Relaxed surfaces of Ti3S4Te (R-3m)

Miller indices refer to the conventional cell with roughly a = 6.9 Å, c = 89.5 Å. A slab's termination, or an adsorbate's site, needn't be the most stable one. Unless it was free, the lattice is the bulk crystal's, which may come from another functional.

A (0001) slab with O added as an adsorbate (1 O, 32 S, 8 Te and 24 Ti atoms), relaxed in RPBE with the first 34 atoms held:
65
Lattice="6.9974 0 0 -3.4987 6.06 0 0 0 41.1575" pbc="T T F"
Te 0 0 5.832
Te -1.744 3.033 5.839
Te 1.744 3.033 5.839
Te 0 6.053 5.839
Ti 1.755 1.013 7.767
Ti 5.243 1.013 7.767
Ti 0 4.04 7.769
Ti 3.499 4.034 7.767
S 0 2.006 9.139
S 3.499 2.02 9.053
S -1.762 5.057 9.139
S 1.762 5.057 9.139
Ti 0 0 10.736
S 1.774 1.024 12.044
S 5.224 1.024 12.044
S 3.499 4.012 12.044
S 0 4.04 12.113
Ti 0 2.015 13.479
Ti 3.499 2.02 13.511
Ti -1.754 5.053 13.479
Ti 1.754 5.053 13.479
S 0 0 14.852
S -1.728 3.042 14.955
S 1.728 3.042 14.955
S 0 6.035 14.955
Ti 0 4.04 16.551
S 0 2.005 17.87
S -1.763 5.058 17.87
S 1.763 5.058 17.87
S 3.499 2.02 17.962
Ti 0 0 19.329
Ti 3.499 0 19.329
Ti -1.749 3.03 19.329
Ti 1.749 3.03 19.329
S 0 4.04 20.696
S 1.733 1.001 20.783
S 5.264 1.001 20.783
S 3.499 4.059 20.783
Ti 3.499 2.02 22.057
S 3.499 0.018 23.7
S 1.765 3.022 23.7
S 5.233 3.022 23.7
S 0 0.001 23.787
Ti 0 4.04 25.138
Ti 1.741 1.006 25.165
Ti 5.257 1.006 25.165
Ti 3.499 4.051 25.165
S 3.499 2.021 26.527
S 0 2.024 26.609
S -1.746 5.049 26.609
S 1.746 5.049 26.609
Ti 0 0.002 28.208
S 1.757 1.018 29.504
S 5.24 1.018 29.504
S 3.499 4.032 29.506
S 0 4.043 29.661
Ti 3.499 2.021 30.702
Ti 0 1.98 30.892
Ti -1.786 5.074 30.892
Ti 1.786 5.074 30.892
O 3.499 2.024 32.55
Te 0 0.003 32.857
Te -1.49 3.182 33.002
Te 1.49 3.182 33.002
Te 0 5.765 33.001

A (0001) slab (32 S, 8 Te and 24 Ti atoms), relaxed in RPBE with the first 34 atoms held:
64
Lattice="6.9974 0 0 -3.4987 6.06 0 0 0 41.1575" pbc="T T F"
Te 0 0 5.832
Te -1.744 3.033 5.839
Te 1.744 3.033 5.839
Te 0 6.053 5.839
Ti 1.755 1.013 7.767
Ti 5.243 1.013 7.767
Ti 0 4.04 7.769
Ti 3.499 4.034 7.767
S 0 2.006 9.139
S 3.499 2.02 9.053
S -1.762 5.057 9.139
S 1.762 5.057 9.139
Ti 0 0 10.736
S 1.774 1.024 12.044
S 5.224 1.024 12.044
S 3.499 4.012 12.044
S 0 4.04 12.113
Ti 0 2.015 13.479
Ti 3.499 2.02 13.511
Ti -1.754 5.053 13.479
Ti 1.754 5.053 13.479
S 0 0 14.852
S -1.728 3.042 14.955
S 1.728 3.042 14.955
S 0 6.035 14.955
Ti 0 4.04 16.551
S 0 2.005 17.87
S -1.763 5.058 17.87
S 1.763 5.058 17.87
S 3.499 2.02 17.962
Ti 0 0 19.329
Ti 3.499 0 19.329
Ti -1.749 3.03 19.329
Ti 1.749 3.03 19.329
S 0 4.04 20.697
S 1.733 1 20.786
S 5.264 1 20.786
S 3.499 4.059 20.786
Ti 3.499 2.02 22.067
S 3.499 0.033 23.719
S 1.778 3.013 23.719
S 5.219 3.013 23.719
S -3.499 6.059 23.824
Ti 1.743 1.006 25.199
Ti 5.254 1.006 25.199
Ti 0 4.039 25.155
Ti 3.499 4.046 25.199
S 0 2.048 26.632
S 3.499 2.019 26.566
S -1.724 5.035 26.632
S 1.724 5.035 26.632
Ti 3.499 6.059 27.948
S 1.739 1.003 29.534
S 5.259 1.003 29.534
S 3.499 4.051 29.534
S 0 4.039 29.621
Ti 0 2.025 30.907
Ti 3.499 2.019 30.907
Ti -1.744 5.045 30.907
Ti 1.744 5.045 30.907
Te 3.499 0.005 32.835
Te 1.755 3.025 32.835
Te 5.243 3.025 32.835
Te 3.499 6.058 32.842

A (0001) slab with O2H added as an adsorbate (1 H, 2 O, 32 S, 8 Te and 24 Ti atoms), relaxed in RPBE with the first 34 atoms held:
67
Lattice="6.9974 0 0 -3.4987 6.06 0 0 0 41.1575" pbc="T T F"
Te 0 0 5.832
Te -1.744 3.033 5.839
Te 1.744 3.033 5.839
Te 0 6.053 5.839
Ti 1.755 1.013 7.767
Ti 5.243 1.013 7.767
Ti 0 4.04 7.769
Ti 3.499 4.034 7.767
S 0 2.006 9.139
S 3.499 2.02 9.053
S -1.762 5.057 9.139
S 1.762 5.057 9.139
Ti 0 0 10.736
S 1.774 1.024 12.044
S 5.224 1.024 12.044
S 3.499 4.012 12.044
S 0 4.04 12.113
Ti 0 2.015 13.479
Ti 3.499 2.02 13.511
Ti -1.754 5.053 13.479
Ti 1.754 5.053 13.479
S 0 0 14.852
S -1.728 3.042 14.955
S 1.728 3.042 14.955
S 0 6.035 14.955
Ti 0 4.04 16.551
S 0 2.005 17.87
S -1.763 5.058 17.87
S 1.763 5.058 17.87
S 3.499 2.02 17.962
Ti 0 0 19.329
Ti 3.499 0 19.329
Ti -1.749 3.03 19.329
Ti 1.749 3.03 19.329
S 0 4.04 20.696
S 1.733 1 20.786
S 5.264 1 20.786
S 3.499 4.058 20.787
Ti 3.499 2.019 22.072
S 3.498 0.031 23.716
S 1.778 3.009 23.717
S 5.218 3.01 23.716
S 3.499 6.057 23.822
Ti 0.001 4.036 25.15
Ti 1.745 1.003 25.199
Ti 5.255 1.002 25.199
Ti 3.499 4.042 25.199
S 3.499 2.017 26.567
S -0.001 2.051 26.631
S -1.718 5.027 26.633
S 1.72 5.03 26.631
Ti -3.497 6.059 27.891
S 1.693 1.006 29.558
S 5.31 0.962 29.581
S 3.468 4.088 29.567
S -0.014 4.047 29.7
Ti 3.557 1.988 30.78
Ti 0.019 2.075 31.025
Ti 1.706 4.98 31.049
Ti -1.794 5.08 30.973
Te 5.125 3.009 32.847
Te 6.987 0.01 32.934
Te 3.443 0.123 32.86
Te 1.676 3.074 33.062
O 0.431 3.973 34.812
O 0.211 2.965 35.827
H 0.925 3.175 36.462
